Relaxed structures: Pnma CuSbS2(001) on C2/c LuNbO4(110)

4 cells of CuSbS2(001) on 3 of LuNbO4(110), with [120] along [1-1-2]; the film is strained by +0.7% and −2.5% in the plane and +0.8% along its normal. The learned potential PET-MAD placed the film on the substrate, for up to three pairs of terminations. DFT then relaxed up to 6 Å on each side of the interface, with the rest of the substrate held and the rest of the film rigid, and the same atoms of each slab alone.

The interface (32 Cu, 24 Lu, 24 Nb, 96 O, 64 S and 32 Sb atoms), relaxed in r2SCAN+rVV10:
272
Lattice="-7.3553 5.9421 0 -7.7014 -5.9421 0 0 0 60.48" pbc="T T F"
O -11.198 -0.088 6.873
O -6.179 -0.088 6.873
O -1.161 -0.088 6.873
Lu -12.595 -1.725 7.406
Lu -7.576 -1.725 7.406
Lu -2.557 -1.725 7.406
O -6.718 -3.754 7.491
O -9.055 2.189 7.491
O -4.036 2.189 7.491
O -9.156 -3.226 7.809
O -11.493 2.716 7.809
O -6.474 2.716 7.809
Nb -7.928 -5.079 8.139
Nb -10.265 0.863 8.139
Nb -5.246 0.863 8.139
O -13.937 -0.456 8.492
O -8.918 -0.456 8.492
O -3.899 -0.456 8.492
O -11.539 -1.672 9.164
O -6.52 -1.672 9.164
O -8.857 4.271 9.164
Nb -10.339 -3.134 9.296
Nb -5.32 -3.134 9.296
Nb -7.656 2.808 9.296
O -11.392 0.99 9.734
O -6.373 0.99 9.734
O -1.354 0.99 9.734
O -6.509 -4.338 10.184
O -8.845 1.604 10.184
O -3.826 1.604 10.184
O -9.192 -2.398 10.562
O -4.173 -2.398 10.562
Lu -12.941 -0.463 10.578
Lu -7.922 -0.463 10.578
Lu -2.903 -0.463 10.578
O -6.51 3.544 10.562
Lu -8.068 -3.948 11.757
O -11.838 -2.035 11.773
O -6.819 -2.035 11.773
Lu -10.405 1.994 11.757
Lu -5.386 1.994 11.757
O -9.155 3.907 11.773
O -14.472 -0.109 12.191
O -9.454 -0.109 12.191
O -4.435 -0.109 12.191
O -11.963 0.505 12.486
O -6.944 0.505 12.486
O -1.925 0.505 12.486
Nb -10.6 -1.422 12.992
Nb -5.582 -1.422 12.992
Nb -7.918 4.52 12.992
O -9.389 -2.797 13.294
O -4.37 -2.797 13.294
O -6.707 3.146 13.294
O -6.966 -3.868 13.71
O -9.302 2.074 13.71
O -4.283 2.074 13.71
Nb -13.11 0.7 14.013
Nb -8.091 0.7 14.013
Nb -3.072 0.7 14.013
O -11.747 -1.228 14.518
O -6.729 -1.228 14.518
O -1.71 -1.228 14.518
O -14.257 -0.614 14.814
O -9.238 -0.614 14.814
O -4.219 -0.614 14.814
Lu -8.264 -2.716 15.228
Lu -10.6 3.226 15.228
Lu -5.582 3.226 15.228
O -11.899 1.321 15.275
O -6.88 1.321 15.275
O -1.861 1.321 15.275
O -7.139 -4.277 16.372
Lu -10.774 -0.239 16.419
Lu -5.755 -0.239 16.419
Lu -0.736 -0.239 16.419
O -9.475 1.666 16.372
O -4.456 1.666 16.372
O -9.8 -2.341 16.833
O -4.781 -2.341 16.833
O -7.117 3.601 16.833
O -12.309 -1.727 17.128
O -7.29 -1.727 17.128
O -2.271 -1.727 17.128
Nb -5.928 -3.655 17.634
Nb -8.264 2.288 17.634
Nb -3.245 2.288 17.634
O -12.072 0.913 17.936
O -7.053 0.913 17.936
O -2.034 0.913 17.936
O -14.667 -0.159 18.352
O -9.648 -0.159 18.352
O -4.629 -0.159 18.352
Nb -8.437 -1.533 18.654
Nb -3.418 -1.533 18.654
Nb -5.755 4.409 18.654
O -7.074 -3.46 19.16
O -9.411 2.482 19.16
O -4.392 2.482 19.16
O -4.56 -2.852 19.45
O -9.577 -2.86 19.466
O -6.904 3.097 19.452
Lu -8.616 -4.951 19.876
O -12.216 -0.92 19.885
O -7.208 -0.91 19.882
O -2.223 -0.898 19.926
Lu -10.944 0.984 19.863
Lu -5.949 1.004 19.851
Lu -6.099 -2.494 21.05
O -9.827 -0.596 21.032
O -4.844 -0.598 21.003
O -7.142 5.362 21.004
Lu -11.108 -2.488 21.061
Lu -8.435 3.488 21.073
O -7.477 1.423 21.425
O -12.481 1.38 21.455
O -2.416 1.369 21.55
O -7.613 -3.95 21.786
O -9.969 2.003 21.759
O -4.935 1.961 21.764
Nb -3.679 0.093 22.247
Nb -13.675 0.116 22.278
Nb -8.633 0.134 22.271
O -12.519 -1.357 22.481
O -7.444 -1.306 22.473
O -2.391 -1.208 22.588
O -5.039 -2.455 23.113
O -7.432 3.49 23.125
O -10.14 -2.545 23.167
Nb -11.102 2.085 23.323
Nb -6.088 2.17 23.313
Nb -8.736 -3.825 23.366
O -7.6 -5.67 23.679
O -9.868 0.224 23.706
O -4.737 0.298 23.792
O -7.231 0.793 23.99
O -12.321 0.77 24.064
Lu -11.41 -1.231 24.303
Lu -6.345 -1.18 24.293
O -2.09 0.876 24.546
O -9.99 2.883 24.527
Lu -8.705 4.67 24.453
O -7.728 -2.906 24.551
O -5.113 2.98 24.632
Sb -3.322 1.42 26.237
Sb -7.165 -4.612 26.618
S -3.468 -0.962 26.713
Sb -10.994 1.457 26.811
Sb -7.225 1.584 26.758
S -7.19 -0.864 26.936
S -7.165 4.867 26.881
S -11.024 -0.991 27.031
S -9.124 -3.962 28.036
Cu -9.053 -1.71 27.987
Cu -5.298 -1.613 28.008
Cu -5.249 4.206 28.021
Cu -9.064 4.323 28.067
S -5.304 1.972 28.213
S -5.465 -3.868 28.397
S -9.13 2.058 28.367
S -9.159 -1.051 30.225
S -12.947 -1.031 30.241
S -5.39 -0.994 30.249
Cu -9.24 -4.63 30.253
S -1.656 -0.956 30.251
Cu -9.067 1.195 30.434
Cu -5.312 1.26 30.355
Cu -12.835 1.204 30.451
S -7.359 -3.966 31.446
S -10.951 1.977 31.446
S -7.186 1.976 31.446
S -3.422 1.977 31.446
Sb -11.071 -1.568 31.919
Sb -7.306 -1.568 31.919
Sb -3.542 -1.568 31.919
Sb -7.133 4.374 31.919
Sb -12.835 1.101 33.779
Sb -9.071 1.101 33.779
Sb -5.307 1.101 33.779
Sb -1.543 1.101 33.779
S -9.19 -2.444 34.252
S -5.426 -2.444 34.252
S -9.017 3.498 34.252
S -5.253 3.498 34.252
S -7.379 -5.409 35.445
Cu -11.068 -1.728 35.355
Cu -7.303 -1.728 35.355
Cu -3.539 -1.728 35.355
S -10.97 0.533 35.445
S -7.206 0.533 35.445
S -3.442 0.533 35.445
Cu -7.13 4.214 35.355
S -11.057 -2.438 37.52
S -7.293 -2.438 37.52
S -3.529 -2.438 37.52
S -7.12 3.504 37.52
Cu -7.39 -4.699 37.61
Cu -10.981 1.243 37.61
Cu -7.217 1.243 37.61
Cu -3.453 1.243 37.61
S -12.868 0.528 38.713
S -9.103 0.528 38.713
S -5.339 0.528 38.713
S -1.575 0.528 38.713
Sb -9.159 -1.87 39.185
Sb -5.395 -1.87 39.185
Sb -8.986 4.072 39.185
Sb -5.222 4.072 39.185
Sb -7.393 -4.539 41.045
Sb -10.984 1.403 41.045
Sb -7.22 1.403 41.045
Sb -3.456 1.403 41.045
S -11.037 -0.995 41.517
S -7.273 -0.995 41.517
S -3.509 -0.995 41.517
S -7.1 4.947 41.517
Cu -12.924 -1.71 42.62
Cu -9.159 -1.71 42.62
Cu -5.395 -1.71 42.62
Cu -8.986 4.232 42.62
S -9.257 -3.971 42.711
S -5.493 -3.971 42.711
S -9.084 1.971 42.711
S -5.32 1.971 42.711
S -12.935 -1 44.786
S -9.171 -1 44.786
S -5.407 -1 44.786
S -1.643 -1 44.786
Cu -9.246 -4.681 44.877
Cu -12.837 1.261 44.877
Cu -9.073 1.261 44.877
Cu -5.308 1.261 44.877
S -7.359 -3.966 45.979
S -10.951 1.977 45.979
S -7.186 1.976 45.979
S -3.422 1.977 45.979
Sb -11.071 -1.568 46.452
Sb -7.306 -1.568 46.452
Sb -3.542 -1.568 46.452
Sb -7.133 4.374 46.452
Sb -12.835 1.101 48.312
Sb -9.071 1.101 48.312
Sb -5.307 1.101 48.312
Sb -1.543 1.101 48.312
S -9.19 -2.444 48.785
S -5.426 -2.444 48.785
S -9.017 3.498 48.785
S -5.253 3.498 48.785
Cu -11.071 -1.723 49.858
Cu -7.307 -1.723 49.858
Cu -3.542 -1.723 49.858
Cu -7.134 4.219 49.858
S -7.381 -5.399 49.963
S -10.972 0.543 49.963
S -7.208 0.543 49.963
S -3.444 0.543 49.963
S -11.056 -2.459 52.001
S -7.292 -2.459 52.001
S -3.528 -2.459 52.001
S -7.119 3.483 52.001
Cu -7.381 -4.711 52.139
Cu -10.972 1.231 52.139
Cu -7.208 1.231 52.139
Cu -3.443 1.231 52.139
S -12.855 0.559 53.227
S -9.091 0.559 53.227
S -5.327 0.559 53.227
S -1.563 0.559 53.227
Sb -9.151 -1.77 53.592
Sb -5.387 -1.77 53.592
Sb -8.978 4.172 53.592
Sb -5.214 4.172 53.592

The strained slab of Pnma CuSbS2(001) alone (32 Cu, 64 S and 32 Sb atoms), relaxed in r2SCAN+rVV10:
128
Lattice="-7.3553 5.9421 0 -7.7014 -5.9421 0 0 0 40.32" pbc="T T F"
Sb -7.395 -4.608 6.669
Sb -10.986 1.334 6.67
Sb -7.222 1.334 6.67
Sb -3.458 1.334 6.67
S -11.037 -0.994 7.051
S -7.272 -0.994 7.051
S -3.508 -0.994 7.051
S -7.099 4.948 7.05
Cu -12.916 -1.646 8.136
Cu -9.151 -1.646 8.136
Cu -5.387 -1.646 8.136
Cu -8.978 4.296 8.136
S -9.253 -3.896 8.24
S -5.489 -3.896 8.24
S -9.081 2.046 8.24
S -5.316 2.046 8.24
S -12.939 -0.98 10.308
S -9.174 -0.98 10.308
S -5.41 -0.98 10.308
S -1.646 -0.98 10.308
Cu -9.247 -4.655 10.375
Cu -12.838 1.287 10.375
Cu -9.074 1.287 10.375
Cu -5.309 1.287 10.375
S -7.361 -3.94 11.491
S -10.952 2.002 11.491
S -7.188 2.002 11.491
S -3.424 2.002 11.491
Sb -11.072 -1.542 11.964
Sb -7.308 -1.542 11.964
Sb -3.543 -1.542 11.964
Sb -7.135 4.4 11.964
Sb -12.837 1.126 13.824
Sb -9.072 1.126 13.824
Sb -5.308 1.126 13.824
Sb -1.544 1.126 13.824
S -9.191 -2.418 14.297
S -5.427 -2.418 14.297
S -9.018 3.524 14.297
S -5.254 3.524 14.297
Cu -11.069 -1.702 15.4
Cu -7.305 -1.702 15.4
Cu -3.541 -1.702 15.4
Cu -7.132 4.24 15.4
S -7.38 -5.383 15.49
S -10.972 0.559 15.49
S -7.207 0.559 15.49
S -3.443 0.559 15.49
S -11.058 -2.412 17.565
S -7.294 -2.412 17.565
S -3.53 -2.412 17.565
S -7.121 3.53 17.565
Cu -7.391 -4.674 17.655
Cu -10.982 1.269 17.655
Cu -7.218 1.269 17.655
Cu -3.454 1.269 17.655
S -12.869 0.554 18.758
S -9.105 0.554 18.758
S -5.34 0.554 18.758
S -1.576 0.554 18.758
Sb -9.16 -1.844 19.23
Sb -5.396 -1.844 19.23
Sb -8.987 4.098 19.23
Sb -5.223 4.098 19.23
Sb -7.394 -4.514 21.09
Sb -10.985 1.429 21.09
Sb -7.221 1.429 21.09
Sb -3.457 1.429 21.09
S -11.039 -0.969 21.562
S -7.274 -0.969 21.562
S -3.51 -0.969 21.562
S -7.101 4.973 21.562
Cu -12.925 -1.684 22.666
Cu -9.161 -1.684 22.666
Cu -5.396 -1.684 22.666
Cu -8.988 4.258 22.666
S -9.258 -3.945 22.756
S -5.494 -3.945 22.756
S -9.085 1.997 22.756
S -5.321 1.997 22.756
S -12.937 -0.974 24.831
S -9.172 -0.974 24.831
S -5.408 -0.974 24.831
S -1.644 -0.974 24.831
Cu -9.247 -4.655 24.922
Cu -12.838 1.287 24.922
Cu -9.074 1.287 24.922
Cu -5.31 1.287 24.922
S -7.361 -3.94 26.024
S -10.952 2.002 26.024
S -7.188 2.002 26.024
S -3.424 2.002 26.024
Sb -11.072 -1.542 26.497
Sb -7.308 -1.542 26.497
Sb -3.543 -1.542 26.497
Sb -7.135 4.4 26.497
Sb -12.837 1.126 28.357
Sb -9.072 1.126 28.357
Sb -5.308 1.126 28.357
Sb -1.544 1.126 28.357
S -9.191 -2.418 28.83
S -5.427 -2.418 28.83
S -9.018 3.524 28.83
S -5.254 3.524 28.83
Cu -11.072 -1.697 29.904
Cu -7.308 -1.697 29.904
Cu -3.544 -1.697 29.904
Cu -7.135 4.245 29.904
S -7.382 -5.373 30.008
S -10.973 0.569 30.008
S -7.209 0.569 30.008
S -3.445 0.569 30.008
S -11.057 -2.434 32.046
S -7.293 -2.434 32.046
S -3.529 -2.434 32.046
S -7.12 3.509 32.046
Cu -7.382 -4.685 32.185
Cu -10.973 1.257 32.185
Cu -7.209 1.257 32.185
Cu -3.445 1.257 32.185
S -12.857 0.585 33.272
S -9.092 0.585 33.272
S -5.328 0.585 33.272
S -1.564 0.585 33.272
Sb -9.152 -1.744 33.637
Sb -5.388 -1.744 33.637
Sb -8.979 4.198 33.637
Sb -5.215 4.198 33.637

The interface (32 Cu, 24 Lu, 24 Nb, 96 O, 64 S and 32 Sb atoms), relaxed in r2SCAN+rVV10:
272
Lattice="-7.3553 5.9421 0 -7.7014 -5.9421 0 0 0 60.48" pbc="T T F"
O -11.198 -0.088 6.818
O -6.179 -0.088 6.818
O -1.161 -0.088 6.818
O -6.718 -3.754 7.436
Lu -12.595 -1.725 7.352
Lu -7.576 -1.725 7.352
Lu -2.557 -1.725 7.352
O -9.055 2.189 7.436
O -4.036 2.189 7.436
O -9.156 -3.226 7.754
O -11.493 2.716 7.754
O -6.474 2.716 7.754
Nb -7.928 -5.079 8.084
Nb -10.265 0.863 8.084
Nb -5.246 0.863 8.084
O -13.937 -0.456 8.437
O -8.918 -0.456 8.437
O -3.899 -0.456 8.437
O -11.539 -1.672 9.109
O -6.52 -1.672 9.109
O -8.857 4.271 9.109
Nb -10.339 -3.134 9.241
Nb -5.32 -3.134 9.241
Nb -7.656 2.808 9.241
O -11.392 0.99 9.679
O -6.373 0.99 9.679
O -1.354 0.99 9.679
O -6.509 -4.338 10.129
O -8.845 1.604 10.129
O -3.826 1.604 10.129
O -9.192 -2.398 10.507
O -4.173 -2.398 10.507
Lu -12.941 -0.463 10.523
Lu -7.922 -0.463 10.523
Lu -2.903 -0.463 10.523
O -6.51 3.544 10.507
Lu -8.068 -3.948 11.702
O -11.838 -2.035 11.718
O -6.819 -2.035 11.718
Lu -10.405 1.994 11.702
Lu -5.386 1.994 11.702
O -9.155 3.907 11.718
O -14.472 -0.109 12.136
O -9.454 -0.109 12.136
O -4.435 -0.109 12.136
O -11.963 0.505 12.432
O -6.944 0.505 12.432
O -1.925 0.505 12.432
Nb -10.6 -1.422 12.937
Nb -5.582 -1.422 12.937
Nb -7.918 4.52 12.937
O -9.389 -2.797 13.239
O -4.37 -2.797 13.239
O -6.707 3.146 13.239
O -6.966 -3.868 13.656
O -9.302 2.074 13.656
O -4.283 2.074 13.656
Nb -13.11 0.7 13.958
Nb -8.091 0.7 13.958
Nb -3.072 0.7 13.958
O -11.747 -1.228 14.464
O -6.729 -1.228 14.464
O -1.71 -1.228 14.464
O -14.257 -0.614 14.759
O -9.238 -0.614 14.759
O -4.219 -0.614 14.759
Lu -8.264 -2.716 15.173
O -11.899 1.321 15.22
O -6.88 1.321 15.22
O -1.861 1.321 15.22
Lu -10.6 3.226 15.173
Lu -5.582 3.226 15.173
O -7.139 -4.277 16.317
O -9.475 1.666 16.317
O -4.456 1.666 16.317
Lu -10.774 -0.239 16.364
Lu -5.755 -0.239 16.364
Lu -0.736 -0.239 16.364
O -9.8 -2.341 16.778
O -4.781 -2.341 16.778
O -7.117 3.601 16.778
O -12.309 -1.727 17.073
O -7.29 -1.727 17.073
O -2.271 -1.727 17.073
Nb -5.928 -3.655 17.579
Nb -8.264 2.288 17.579
Nb -3.245 2.288 17.579
O -12.072 0.913 17.881
O -7.053 0.913 17.881
O -2.034 0.913 17.881
O -14.667 -0.159 18.297
O -9.648 -0.159 18.297
O -4.629 -0.159 18.297
Nb -8.437 -1.533 18.599
Nb -3.418 -1.533 18.599
Nb -5.755 4.409 18.599
O -7.074 -3.46 19.105
O -9.411 2.482 19.105
O -4.392 2.482 19.105
O -9.579 -2.851 19.401
O -4.562 -2.85 19.395
O -6.898 3.091 19.392
Lu -8.616 -4.958 19.81
O -12.223 -0.913 19.833
O -7.212 -0.91 19.835
O -2.193 -0.914 19.839
Lu -10.952 0.99 19.807
Lu -5.938 0.989 19.809
Lu -11.113 -2.486 20.99
Lu -6.109 -2.481 20.993
O -9.844 -0.575 20.989
O -4.821 -0.592 20.968
Lu -8.434 3.461 20.999
O -7.16 5.34 20.956
O -12.5 1.394 21.369
O -7.491 1.413 21.369
O -2.452 1.378 21.401
O -7.636 -3.958 21.736
O -4.947 1.972 21.744
O -9.979 1.993 21.764
Nb -13.681 0.125 22.212
Nb -3.649 0.119 22.232
Nb -8.662 0.158 22.238
O -12.54 -1.379 22.429
O -7.49 -1.318 22.446
O -2.477 -1.356 22.453
O -10.104 -2.49 23.05
O -5.13 -2.489 23.072
O -7.423 3.456 23.132
Nb -8.791 -3.86 23.299
Nb -11.16 2.105 23.299
Nb -6.061 2.13 23.32
O -7.595 -5.699 23.616
O -4.88 0.245 23.664
O -9.88 0.274 23.696
O -12.365 0.761 23.909
O -7.278 0.821 23.932
O -2.299 0.78 24.003
Lu -11.401 -1.219 24.182
Lu -6.43 -1.212 24.233
Lu -8.765 4.72 24.241
O -7.792 -2.989 24.618
O -4.971 2.911 24.651
O -10.243 2.974 24.69
Cu -4.014 2.185 26.288
Cu -11.148 2.35 26.404
Cu -7.782 -3.717 26.531
S -3.916 -0.066 26.527
S -0.228 -0.067 26.608
S -7.674 -0.017 26.613
S -11.463 0.059 26.664
Cu -7.577 2.115 27.28
S -9.79 -3.03 27.397
S -5.796 -2.984 27.381
S -5.61 2.981 27.815
S -9.513 3.026 27.866
Sb -9.603 -0.739 28.191
Sb -5.787 -0.68 28.184
Sb -13.402 -0.566 28.288
Sb -2.112 -0.485 28.278
Sb -7.595 2.039 30.127
Sb -11.323 2.064 30.062
Sb -3.86 2.061 30.053
Sb -7.768 -3.91 30.163
S -11.472 -1.494 30.56
S -7.711 -1.521 30.571
S -3.959 -1.512 30.604
S -7.538 4.435 30.604
Cu -13.356 -0.798 31.673
Cu -9.592 -0.798 31.673
Cu -5.828 -0.798 31.673
Cu -2.064 -0.798 31.673
S -5.904 -4.479 31.763
S -9.495 1.463 31.763
S -5.731 1.463 31.763
S -1.967 1.463 31.763
S -9.582 -1.508 33.838
S -5.818 -1.508 33.838
S -2.053 -1.508 33.838
S -5.645 4.434 33.838
Cu -9.679 -3.77 33.928
Cu -5.915 -3.77 33.928
Cu -9.506 2.172 33.928
Cu -5.742 2.172 33.928
S -7.801 -4.485 35.031
S -11.392 1.458 35.031
S -7.628 1.458 35.031
S -3.864 1.458 35.031
Sb -11.448 -0.94 35.503
Sb -7.683 -0.94 35.503
Sb -3.919 -0.94 35.503
Sb -7.51 5.002 35.503
Sb -9.682 -3.61 37.363
Sb -5.918 -3.61 37.363
Sb -9.509 2.333 37.363
Sb -5.745 2.333 37.363
S -13.326 -0.065 37.835
S -9.562 -0.065 37.835
S -5.798 -0.065 37.835
S -2.034 -0.065 37.835
Cu -11.448 -0.78 38.938
Cu -7.684 -0.78 38.938
Cu -3.92 -0.78 38.938
Cu -7.511 5.162 38.938
S -7.782 -3.041 39.029
S -4.018 -3.041 39.029
S -7.609 2.901 39.029
S -3.845 2.901 39.029
S -11.46 -0.07 41.104
S -7.696 -0.07 41.104
S -3.932 -0.07 41.104
S -0.168 -0.07 41.104
Cu -7.77 -3.751 41.195
Cu -11.361 2.191 41.195
Cu -7.597 2.191 41.195
Cu -3.833 2.191 41.195
S -9.648 -3.036 42.297
S -5.884 -3.036 42.297
S -9.475 2.906 42.297
S -5.711 2.906 42.297
Sb -13.359 -0.638 42.77
Sb -9.595 -0.638 42.77
Sb -5.831 -0.638 42.77
Sb -2.067 -0.638 42.77
Sb -7.769 -3.912 44.63
Sb -11.36 2.03 44.63
Sb -7.596 2.03 44.63
Sb -3.832 2.03 44.63
S -11.479 -1.514 45.103
S -7.715 -1.514 45.103
S -3.95 -1.514 45.103
S -7.542 4.428 45.103
Cu -13.356 -0.798 46.206
Cu -9.592 -0.798 46.206
Cu -5.828 -0.798 46.206
Cu -2.064 -0.798 46.206
S -5.904 -4.479 46.296
S -9.495 1.463 46.296
S -5.731 1.463 46.296
S -1.967 1.463 46.296
S -9.582 -1.508 48.371
S -5.818 -1.508 48.371
S -2.053 -1.508 48.371
S -5.645 4.434 48.371
Cu -9.679 -3.77 48.461
Cu -5.915 -3.77 48.461
Cu -9.506 2.172 48.461
Cu -5.742 2.172 48.461
S -7.799 -4.457 49.546
S -11.39 1.485 49.546
S -7.626 1.485 49.546
S -3.862 1.485 49.546
Sb -11.452 -0.903 49.994
Sb -7.688 -0.903 49.994
Sb -3.924 -0.903 49.994
Sb -7.515 5.039 49.994
Sb -9.673 -3.46 52.002
Sb -5.909 -3.46 52.002
Sb -9.5 2.482 52.002
Sb -5.736 2.482 52.002
S -13.291 0.096 52.497
S -9.527 0.096 52.497
S -5.762 0.096 52.497
S -1.998 0.096 52.497
Cu -11.404 -0.884 53.013
Cu -7.64 -0.884 53.013
Cu -3.876 -0.884 53.013
Cu -7.467 5.058 53.013
S -7.78 -2.983 53.664
S -4.016 -2.983 53.664
S -7.607 2.959 53.664
S -3.843 2.959 53.664

The strained slab of Pnma CuSbS2(001) alone (32 Cu, 64 S and 32 Sb atoms), relaxed in r2SCAN+rVV10:
128
Lattice="-7.3553 5.9421 0 -7.7014 -5.9421 0 0 0 40.32" pbc="T T F"
S -11.488 -0.081 6.539
S -7.724 -0.081 6.539
S -3.96 -0.081 6.539
S -0.196 -0.081 6.539
Cu -7.737 -3.909 7.161
Cu -11.328 2.033 7.161
Cu -7.564 2.033 7.161
Cu -3.8 2.033 7.161
S -9.627 -2.949 7.717
S -5.863 -2.949 7.717
S -9.454 2.993 7.717
S -5.69 2.993 7.717
Sb -13.382 -0.558 8.19
Sb -9.617 -0.558 8.19
Sb -5.853 -0.558 8.19
Sb -2.089 -0.559 8.19
Sb -7.79 -3.889 10.226
Sb -11.381 2.053 10.226
Sb -7.617 2.053 10.226
Sb -3.853 2.053 10.226
S -11.496 -1.502 10.649
S -7.732 -1.502 10.649
S -3.968 -1.502 10.649
S -7.559 4.44 10.649
Cu -13.376 -0.826 11.765
Cu -9.612 -0.826 11.765
Cu -5.848 -0.826 11.765
Cu -2.083 -0.826 11.765
S -5.923 -4.507 11.855
S -9.514 1.435 11.855
S -5.75 1.435 11.855
S -1.986 1.435 11.855
S -9.601 -1.536 13.93
S -5.837 -1.536 13.93
S -2.073 -1.536 13.93
S -5.664 4.406 13.93
Cu -9.698 -3.797 14.021
Cu -5.934 -3.797 14.021
Cu -9.525 2.145 14.021
Cu -5.761 2.145 14.021
S -7.821 -4.512 15.124
S -11.412 1.43 15.124
S -7.648 1.43 15.124
S -3.883 1.43 15.124
Sb -11.467 -0.968 15.596
Sb -7.703 -0.968 15.596
Sb -3.939 -0.968 15.596
Sb -7.53 4.974 15.596
Sb -9.701 -3.637 17.456
Sb -5.937 -3.637 17.456
Sb -9.528 2.305 17.456
Sb -5.764 2.305 17.456
S -13.346 -0.093 17.928
S -9.582 -0.093 17.928
S -5.817 -0.093 17.928
S -2.053 -0.093 17.928
Cu -11.468 -0.808 19.031
Cu -7.704 -0.808 19.031
Cu -3.939 -0.808 19.031
Cu -7.531 5.134 19.031
S -7.801 -3.069 19.122
S -4.037 -3.069 19.122
S -7.628 2.873 19.122
S -3.864 2.873 19.122
S -11.479 -0.098 21.196
S -7.715 -0.098 21.196
S -3.951 -0.098 21.196
S -0.187 -0.098 21.196
Cu -7.79 -3.779 21.287
Cu -11.381 2.163 21.287
Cu -7.617 2.163 21.287
Cu -3.853 2.163 21.287
S -9.668 -3.064 22.39
S -5.904 -3.064 22.39
S -9.495 2.879 22.39
S -5.731 2.879 22.39
Sb -13.379 -0.666 22.863
Sb -9.615 -0.666 22.863
Sb -5.851 -0.666 22.863
Sb -2.086 -0.666 22.863
Sb -7.788 -3.94 24.722
Sb -11.38 2.003 24.722
Sb -7.615 2.003 24.722
Sb -3.851 2.002 24.722
S -11.498 -1.542 25.195
S -7.734 -1.542 25.195
S -3.97 -1.542 25.195
S -7.561 4.4 25.195
Cu -13.376 -0.826 26.298
Cu -9.612 -0.826 26.298
Cu -5.848 -0.826 26.298
Cu -2.083 -0.826 26.298
S -5.923 -4.507 26.388
S -9.514 1.435 26.388
S -5.75 1.435 26.388
S -1.986 1.435 26.388
S -9.601 -1.536 28.463
S -5.837 -1.536 28.463
S -2.073 -1.536 28.463
S -5.664 4.406 28.463
Cu -9.698 -3.797 28.553
Cu -5.934 -3.797 28.553
Cu -9.525 2.145 28.553
Cu -5.761 2.145 28.553
S -7.818 -4.485 29.639
S -11.41 1.457 29.639
S -7.645 1.457 29.639
S -3.881 1.457 29.639
Sb -11.472 -0.931 30.087
Sb -7.707 -0.931 30.087
Sb -3.943 -0.931 30.087
Sb -7.534 5.011 30.087
Sb -9.692 -3.488 32.095
Sb -5.928 -3.488 32.095
Sb -9.519 2.455 32.095
Sb -5.755 2.454 32.095
S -13.31 0.068 32.59
S -9.546 0.068 32.59
S -5.782 0.068 32.59
S -2.018 0.068 32.59
Cu -11.424 -0.911 33.106
Cu -7.659 -0.911 33.106
Cu -3.895 -0.911 33.106
Cu -7.486 5.031 33.106
S -7.799 -3.011 33.757
S -4.035 -3.011 33.757
S -7.626 2.931 33.757
S -3.862 2.931 33.757
